Relaxed structures: V7Al

One point defect at a time was put into V7Al: Al vacancy; V vacancy (next to 2 Al and 6 V). The perfect cell has 32 atoms. Its lattice was held, and the atoms relaxed.

V7Al (Cmmm), relaxed in r2SCAN:
{"group": "Cmmm", "cell": {"a": 6.04, "b": 8.589, "c": 4.15}, "sites": [["Al", "2b", 0, 0.5, 0], ["V", "2a", 0, 0, 0], ["V", "4e", 0.25, 0.25, 0], ["V", "4h", 0.2212, 0, 0.5], ["V", "4j", 0, 0.2601, 0.5]]}

V7Al (Cmmm), relaxed in r2SCAN+rVV10:
{"group": "Cmmm", "cell": {"a": 6.026, "b": 8.567, "c": 4.139}, "sites": [["Al", "2b", 0, 0.5, 0], ["V", "2a", 0, 0, 0], ["V", "4e", 0.25, 0.25, 0], ["V", "4h", 0.2211, 0, 0.5], ["V", "4j", 0, 0.2604, 0.5]]}

A neutral Al vacancy in V7Al (Cmmm), 32-atom cell, relaxed in r2SCAN (doubtful: the result may have an error that comes from the set-up or the analysis):
{"group": "Fmmm", "cell": {"a": 8.299, "b": 12.079, "c": 17.179}, "sites": [["Al", "4a", 0, 0, 0], ["Al", "8c", 0, 0.25, 0.25], ["V", "8h", 0, 0.2367, 0], ["V", "8i", 0, 0, 0.2516], ["V", "16j", 0.25, 0.25, 0.1261], ["V", "16k", 0.25, 0.1127, 0.25], ["V", "16m", 0, 0.1189, 0.3865], ["V", "16m", 0, 0.1248, 0.126], ["V", "16n", 0.243, 0, 0.1249], ["V", "16o", 0.2284, 0.1274, 0.5]]}

A neutral Al vacancy in V7Al (Cmmm), 32-atom cell, relaxed in PBEsol (doubtful: the result may have an error that comes from the set-up or the analysis):
{"group": "Fmmm", "cell": {"a": 8.266, "b": 11.998, "c": 16.987}, "sites": [["Al", "4a", 0, 0, 0], ["Al", "8c", 0, 0.25, 0.25], ["V", "8h", 0, 0.2375, 0], ["V", "8i", 0, 0, 0.2515], ["V", "16j", 0.25, 0.25, 0.1265], ["V", "16k", 0.25, 0.1131, 0.25], ["V", "16m", 0, 0.1192, 0.3861], ["V", "16m", 0, 0.1248, 0.1259], ["V", "16n", 0.2435, 0, 0.1248], ["V", "16o", 0.2301, 0.1281, 0.5]]}

A neutral Al vacancy in V7Al (Cmmm), 32-atom cell, relaxed in r2SCAN+rVV10 (doubtful: the result may have an error that comes from the set-up or the analysis):
{"group": "Fmmm", "cell": {"a": 8.278, "b": 12.051, "c": 17.135}, "sites": [["Al", "4a", 0, 0, 0], ["Al", "8c", 0, 0.25, 0.25], ["V", "8h", 0, 0.2366, 0], ["V", "8i", 0, 0, 0.2516], ["V", "16j", 0.25, 0.25, 0.1261], ["V", "16k", 0.25, 0.1127, 0.25], ["V", "16m", 0, 0.1187, 0.3866], ["V", "16m", 0, 0.1247, 0.126], ["V", "16n", 0.2431, 0, 0.1249], ["V", "16o", 0.2281, 0.1271, 0.5]]}

A neutral V vacancy (next to 2 Al and 6 V) in V7Al (Cmmm), 32-atom cell, relaxed in r2SCAN:
{"group": "C2/m", "cell": {"a": 12.079, "b": 8.299, "c": 10.5, "beta": 125.11}, "sites": [["Al", "4i", 0.001, 0, 0.7512], ["Al", "4i", 0.0012, 0.5, 0.7434], ["V", "2a", 0, 0, 0], ["V", "2b", 0, 0.5, 0], ["V", "2c", 0, 0, 0.5], ["V", "4i", 0.2462, 0, 0.5018], ["V", "4i", 0.2486, 0, 0.2522], ["V", "4i", 0.2489, 0.5, 0.9971], ["V", "4i", 0.2492, 0.5, 0.251], ["V", "8j", 0.1197, 0.2552, 0.493], ["V", "8j", 0.1198, 0.2496, 0.9917], ["V", "8j", 0.1381, 0.2508, 0.2534], ["V", "8j", 0.1449, 0.2461, 0.7594]]}

A neutral V vacancy (next to 2 Al and 6 V) in V7Al (Cmmm), 32-atom cell, relaxed in PBEsol:
{"group": "C2/m", "cell": {"a": 11.998, "b": 8.266, "c": 10.398, "beta": 125.23}, "sites": [["Al", "4i", 0.0008, 0, 0.7512], ["Al", "4i", 0.002, 0.5, 0.7408], ["V", "2a", 0, 0, 0], ["V", "2b", 0, 0.5, 0], ["V", "2c", 0, 0, 0.5], ["V", "4i", 0.2468, 0, 0.5012], ["V", "4i", 0.2479, 0, 0.2517], ["V", "4i", 0.2488, 0.5, 0.2508], ["V", "4i", 0.249, 0.5, 0.9962], ["V", "8j", 0.1199, 0.2499, 0.9915], ["V", "8j", 0.1207, 0.2533, 0.4935], ["V", "8j", 0.1369, 0.2519, 0.2527], ["V", "8j", 0.1447, 0.2455, 0.7586]]}

A neutral V vacancy (next to 2 Al and 6 V) in V7Al (Cmmm), 32-atom cell, relaxed in r2SCAN+rVV10:
{"group": "C2/m", "cell": {"a": 12.051, "b": 8.278, "c": 10.474, "beta": 125.12}, "sites": [["Al", "4i", 0.0008, 0, 0.751], ["Al", "4i", 0.0014, 0.5, 0.7432], ["V", "2a", 0, 0, 0], ["V", "2b", 0, 0.5, 0], ["V", "2c", 0, 0, 0.5], ["V", "4i", 0.2465, 0, 0.5024], ["V", "4i", 0.2489, 0.5, 0.9973], ["V", "4i", 0.2491, 0.5, 0.2512], ["V", "4i", 0.2497, 0, 0.2532], ["V", "8j", 0.1192, 0.2562, 0.4927], ["V", "8j", 0.1197, 0.2495, 0.9916], ["V", "8j", 0.1378, 0.2509, 0.253], ["V", "8j", 0.1449, 0.246, 0.7596]]}
